Relaxed crystal structures

Sr2Ca3O5 (C2/m), relaxed in r2SCAN:
{"group": "C2/m", "cell": {"a": 11.585, "b": 3.497, "c": 8.598, "beta": 119.57}, "sites": [["Sr", "4i", 0.4012, 0, 0.6033], ["Ca", "2a", 0, 0, 0], ["Ca", "4i", 0.2036, 0, 0.8087], ["O", "2c", 0, 0, 0.5], ["O", "4i", 0.2009, 0, 0.2842], ["O", "4i", 0.3965, 0, 0.0925]]}

Sr2Ca3O5 (R-3m), relaxed in r2SCAN:
{"group": "R-3m", "cell": {"a": 3.491, "c": 42.896}, "sites": [["Ca", "3a", 0, 0, 0], ["Ca", "6c", 0, 0, 0.1984], ["Sr", "6c", 0, 0, 0.4008], ["O", "6c", 0, 0, 0.1032], ["O", "6c", 0, 0, 0.3016], ["O", "3b", 0, 0, 0.5]]}

Sr2Ca3O5 (C2/m), relaxed in r2SCAN:
{"group": "I2/m", "cell": {"a": 7.812, "b": 4.965, "c": 7.818, "beta": 90.32}, "sites": [["Ca", "2a", 0, 0, 0], ["Sr", "4i", 0.4015, 0, 0.8008], ["Ca", "4i", 0.2019, 0, 0.3968], ["O", "2b", 0, 0.5, 0], ["O", "4i", 0.9094, 0, 0.3056], ["O", "4i", 0.7148, 0, 0.895]]}

Sr2Ca3O5 (P-3m1), relaxed in r2SCAN:
{"group": "P-3m1", "cell": {"a": 3.492, "c": 85.748}, "sites": [["O", "1a", 0, 0, 0], ["Sr", "2d", "1/3", "2/3", 0.0179], ["O", "2d", "1/3", "2/3", 0.9643], ["Sr", "2c", 0, 0, 0.0536], ["O", "2d", "1/3", "2/3", 0.0715], ["Sr", "2d", "1/3", "2/3", 0.9106], ["O", "2c", 0, 0, 0.1072], ["Sr", "2d", "1/3", "2/3", 0.1251], ["O", "2d", "1/3", "2/3", 0.857], ["Sr", "2c", 0, 0, 0.1608], ["O", "2d", "1/3", "2/3", 0.1787], ["Sr", "2d", "1/3", "2/3", 0.8034], ["O", "2c", 0, 0, 0.2144], ["Ca", "2d", "1/3", "2/3", 0.2303], ["O", "2d", "1/3", "2/3", 0.7538], ["Ca", "2c", 0, 0, 0.2621], ["O", "2d", "1/3", "2/3", 0.2779], ["Ca", "2d", "1/3", "2/3", 0.7062], ["O", "2c", 0, 0, 0.3096], ["Ca", "2d", "1/3", "2/3", 0.3255], ["O", "2d", "1/3", "2/3", 0.6586], ["Ca", "2c", 0, 0, 0.3572], ["O", "2d", "1/3", "2/3", 0.3731], ["Ca", "2d", "1/3", "2/3", 0.611], ["O", "2c", 0, 0, 0.4048], ["Ca", "2d", "1/3", "2/3", 0.4207], ["O", "2d", "1/3", "2/3", 0.5635], ["Ca", "2c", 0, 0, 0.4524], ["O", "2d", "1/3", "2/3", 0.4683], ["Ca", "2d", "1/3", "2/3", 0.5159], ["O", "1b", 0, 0, 0.5]]}

Sr2Ca3O5 (Immm), relaxed in r2SCAN:
{"group": "Immm", "cell": {"a": 3.478, "b": 4.965, "c": 17.528}, "sites": [["Ca", "2a", 0, 0, 0], ["Sr", "4i", 0, 0, 0.1975], ["Ca", "4i", 0, 0, 0.4046], ["O", "2d", 0.5, 0, 0.5], ["O", "4j", 0.5, 0, 0.3075], ["O", "4j", 0.5, 0, 0.0941]]}

Sr2Ca3O5 (P21/m), relaxed in r2SCAN:
{"group": "P2_1/m", "cell": {"a": 10.505, "b": 3.485, "c": 8.584, "beta": 105.85}, "sites": [["Sr", "2e", 0.1494, 0.25, 0.0501], ["Sr", "2e", 0.5476, 0.25, 0.8446], ["Ca", "2e", 0.7557, 0.25, 0.2577], ["Ca", "2e", 0.3475, 0.25, 0.4541], ["Ca", "2e", 0.9494, 0.25, 0.6434], ["O", "2e", 0.9512, 0.25, 0.1649], ["O", "2e", 0.5561, 0.25, 0.3601], ["O", "2e", 0.1487, 0.25, 0.5497], ["O", "2e", 0.7508, 0.25, 0.7371], ["O", "2e", 0.3437, 0.25, 0.9379]]}

Sr2Ca3O5 (Pmmn), relaxed in r2SCAN:
{"group": "Pmmn", "origin": 2, "cell": {"a": 3.477, "b": 4.966, "c": 35.054}, "sites": [["Ca", "2a", 0.25, 0.25, 0.0241], ["Sr", "2a", 0.25, 0.25, 0.9252], ["Sr", "2a", 0.25, 0.25, 0.1276], ["Ca", "2a", 0.25, 0.25, 0.8217], ["Ca", "2a", 0.25, 0.25, 0.2264], ["Sr", "2a", 0.25, 0.25, 0.7228], ["Sr", "2a", 0.25, 0.25, 0.3299], ["Ca", "2a", 0.25, 0.25, 0.6193], ["Ca", "2a", 0.25, 0.25, 0.4287], ["Ca", "2a", 0.25, 0.25, 0.5239], ["O", "2b", 0.25, 0.75, 0.0226], ["O", "2b", 0.25, 0.75, 0.9271], ["O", "2b", 0.25, 0.75, 0.1295], ["O", "2b", 0.25, 0.75, 0.8203], ["O", "2b", 0.25, 0.75, 0.2251], ["O", "2b", 0.25, 0.75, 0.7248], ["O", "2b", 0.25, 0.75, 0.332], ["O", "2b", 0.25, 0.75, 0.6182], ["O", "2b", 0.25, 0.75, 0.4282], ["O", "2b", 0.25, 0.75, 0.5235]]}

Sr2Ca3O5 (R-3m), relaxed in r2SCAN:
{"group": "R-3m", "cell": {"a": 3.455, "c": 43.452}, "sites": [["Ca", "3a", 0, 0, 0], ["Ca", "6c", 0, 0, 0.1351], ["Sr", "6c", 0, 0, 0.4009], ["O", "6c", 0, 0, 0.2297], ["O", "6c", 0, 0, 0.3018], ["O", "3b", 0, 0, 0.5]]}

SrCaO2 (Fd-3m), relaxed in r2SCAN:
{"group": "Fd-3m", "origin": 2, "cell": {"a": 9.96}, "sites": [["Sr", "16c", 0, 0, 0], ["Ca", "16d", 0.5, 0.5, 0.5], ["O", "32e", 0.2549, 0.2549, 0.2549]]}

Sr2Ca3O5 (P4/nmm), relaxed in r2SCAN:
{"group": "P4/nmm", "origin": 2, "cell": {"a": 3.512, "c": 98.736}, "sites": [["Sr", "2c", 0.25, 0.25, 0.0133], ["Sr", "2c", 0.25, 0.25, 0.96], ["Sr", "2c", 0.25, 0.25, 0.0667], ["Sr", "2c", 0.25, 0.25, 0.9066], ["Sr", "2c", 0.25, 0.25, 0.1201], ["Sr", "2c", 0.25, 0.25, 0.8532], ["Sr", "2c", 0.25, 0.25, 0.1735], ["Sr", "2c", 0.25, 0.25, 0.7998], ["Ca", "2c", 0.25, 0.25, 0.2255], ["Ca", "2c", 0.25, 0.25, 0.7506], ["Ca", "2c", 0.25, 0.25, 0.2732], ["Ca", "2c", 0.25, 0.25, 0.7029], ["Ca", "2c", 0.25, 0.25, 0.321], ["Ca", "2c", 0.25, 0.25, 0.6552], ["Ca", "2c", 0.25, 0.25, 0.3687], ["Ca", "2c", 0.25, 0.25, 0.6074], ["Ca", "2c", 0.25, 0.25, 0.4165], ["Ca", "2c", 0.25, 0.25, 0.5597], ["Ca", "2c", 0.25, 0.25, 0.4642], ["Ca", "2c", 0.25, 0.25, 0.5119], ["O", "2c", 0.25, 0.25, 0.9867], ["O", "2c", 0.25, 0.25, 0.04], ["O", "2c", 0.25, 0.25, 0.9333], ["O", "2c", 0.25, 0.25, 0.0934], ["O", "2c", 0.25, 0.25, 0.8799], ["O", "2c", 0.25, 0.25, 0.1468], ["O", "2c", 0.25, 0.25, 0.8266], ["O", "2c", 0.25, 0.25, 0.2006], ["O", "2c", 0.25, 0.25, 0.7743], ["O", "2c", 0.25, 0.25, 0.2493], ["O", "2c", 0.25, 0.25, 0.7268], ["O", "2c", 0.25, 0.25, 0.2971], ["O", "2c", 0.25, 0.25, 0.679], ["O", "2c", 0.25, 0.25, 0.3448], ["O", "2c", 0.25, 0.25, 0.6313], ["O", "2c", 0.25, 0.25, 0.3926], ["O", "2c", 0.25, 0.25, 0.5835], ["O", "2c", 0.25, 0.25, 0.4403], ["O", "2c", 0.25, 0.25, 0.5358], ["O", "2c", 0.25, 0.25, 0.4881]]}

Sr2Ca3O5 (C2/m), relaxed in r2SCAN:
{"group": "C2/m", "cell": {"a": 30.274, "b": 3.492, "c": 12.115, "beta": 109.41}, "sites": [["Sr", "2a", 0, 0, 0], ["Sr", "2c", 0, 0, 0.5], ["Sr", "4i", 0.2008, 0, 0.0009], ["Sr", "4i", 0.3978, 0, 0.9972], ["Sr", "4i", 0.501, 0, 0.2543], ["Ca", "4i", 0.1035, 0, 0.2578], ["Ca", "4i", 0.2997, 0, 0.2566], ["Ca", "4i", 0.7018, 0, 0.2581], ["Ca", "4i", 0.8975, 0, 0.2547], ["Ca", "4i", 0.201, 0, 0.5003], ["Ca", "4i", 0.3966, 0, 0.498], ["O", "4i", 0.1533, 0, 0.1387], ["O", "4i", 0.3495, 0, 0.1349], ["O", "4i", 0.5531, 0, 0.1324], ["O", "4i", 0.7512, 0, 0.1361], ["O", "4i", 0.9484, 0, 0.1283], ["O", "4i", 0.0555, 0, 0.3815], ["O", "4i", 0.2506, 0, 0.3793], ["O", "4i", 0.4456, 0, 0.3745], ["O", "4i", 0.652, 0, 0.3785], ["O", "4i", 0.8482, 0, 0.3769]]}

Sr2Ca3O5 (C2/m), relaxed in r2SCAN:
{"group": "C2/m", "cell": {"a": 30.278, "b": 3.492, "c": 24.221, "beta": 109.41}, "sites": [["Sr", "4i", 0.1496, 0, 0.066], ["Sr", "4i", 0.3524, 0, 0.0678], ["Sr", "4i", 0.5506, 0, 0.0673], ["Sr", "4i", 0.7513, 0, 0.0659], ["Sr", "4i", 0.9519, 0, 0.0683], ["Sr", "4i", 0.2524, 0, 0.194], ["Sr", "4i", 0.7514, 0, 0.3167], ["Sr", "4i", 0.2505, 0, 0.439], ["Ca", "4i", 0.051, 0, 0.1958], ["Ca", "4i", 0.4527, 0, 0.1962], ["Ca", "4i", 0.6489, 0, 0.1946], ["Ca", "4i", 0.8546, 0, 0.1959], ["Ca", "4i", 0.1478, 0, 0.3162], ["Ca", "4i", 0.3547, 0, 0.3183], ["Ca", "4i", 0.5499, 0, 0.317], ["Ca", "4i", 0.9521, 0, 0.3176], ["Ca", "4i", 0.0491, 0, 0.4387], ["Ca", "4i", 0.4516, 0, 0.4395], ["Ca", "4i", 0.6468, 0, 0.4379], ["Ca", "4i", 0.854, 0, 0.4402], ["O", "2a", 0, 0, 0], ["O", "2c", 0, 0, 0.5], ["O", "4i", 0.1998, 0, 0.9999], ["O", "4i", 0.4013, 0, 0.0011], ["O", "4i", 0.1011, 0, 0.1348], ["O", "4i", 0.3044, 0, 0.1332], ["O", "4i", 0.5026, 0, 0.1358], ["O", "4i", 0.6998, 0, 0.1312], ["O", "4i", 0.9036, 0, 0.1358], ["O", "4i", 0.0013, 0, 0.2566], ["O", "4i", 0.1969, 0, 0.2543], ["O", "4i", 0.4032, 0, 0.2565], ["O", "4i", 0.5994, 0, 0.2559], ["O", "4i", 0.8068, 0, 0.2578], ["O", "4i", 0.0983, 0, 0.3774], ["O", "4i", 0.3057, 0, 0.3797], ["O", "4i", 0.5006, 0, 0.378], ["O", "4i", 0.6961, 0, 0.3765], ["O", "4i", 0.9032, 0, 0.379], ["O", "4i", 0.1951, 0, 0.4983], ["O", "4i", 0.4025, 0, 0.5009]]}

Sr2Ca3O5 (P21/m), relaxed in r2SCAN:
{"group": "P2_1/m", "cell": {"a": 17.127, "b": 3.488, "c": 10.504, "beta": 105.7}, "sites": [["Sr", "2e", 0.0742, 0.25, 0.9495], ["Sr", "2e", 0.3737, 0.25, 0.7485], ["Sr", "2e", 0.4724, 0.25, 0.3481], ["Sr", "2e", 0.7764, 0.25, 0.1509], ["Ca", "2e", 0.6805, 0.25, 0.5536], ["Ca", "2e", 0.9772, 0.25, 0.3554], ["Ca", "2e", 0.2742, 0.25, 0.1537], ["Ca", "2e", 0.5756, 0.25, 0.9505], ["Ca", "2e", 0.8741, 0.25, 0.7448], ["Ca", "2e", 0.1715, 0.25, 0.5449], ["O", "2e", 0.029, 0.25, 0.161], ["O", "2e", 0.3271, 0.25, 0.9587], ["O", "2e", 0.6307, 0.25, 0.7533], ["O", "2e", 0.9256, 0.25, 0.55], ["O", "2e", 0.2233, 0.25, 0.3507], ["O", "2e", 0.5219, 0.25, 0.1417], ["O", "2e", 0.8231, 0.25, 0.9406], ["O", "2e", 0.1201, 0.25, 0.7391], ["O", "2e", 0.4183, 0.25, 0.5438], ["O", "2e", 0.7311, 0.25, 0.361]]}
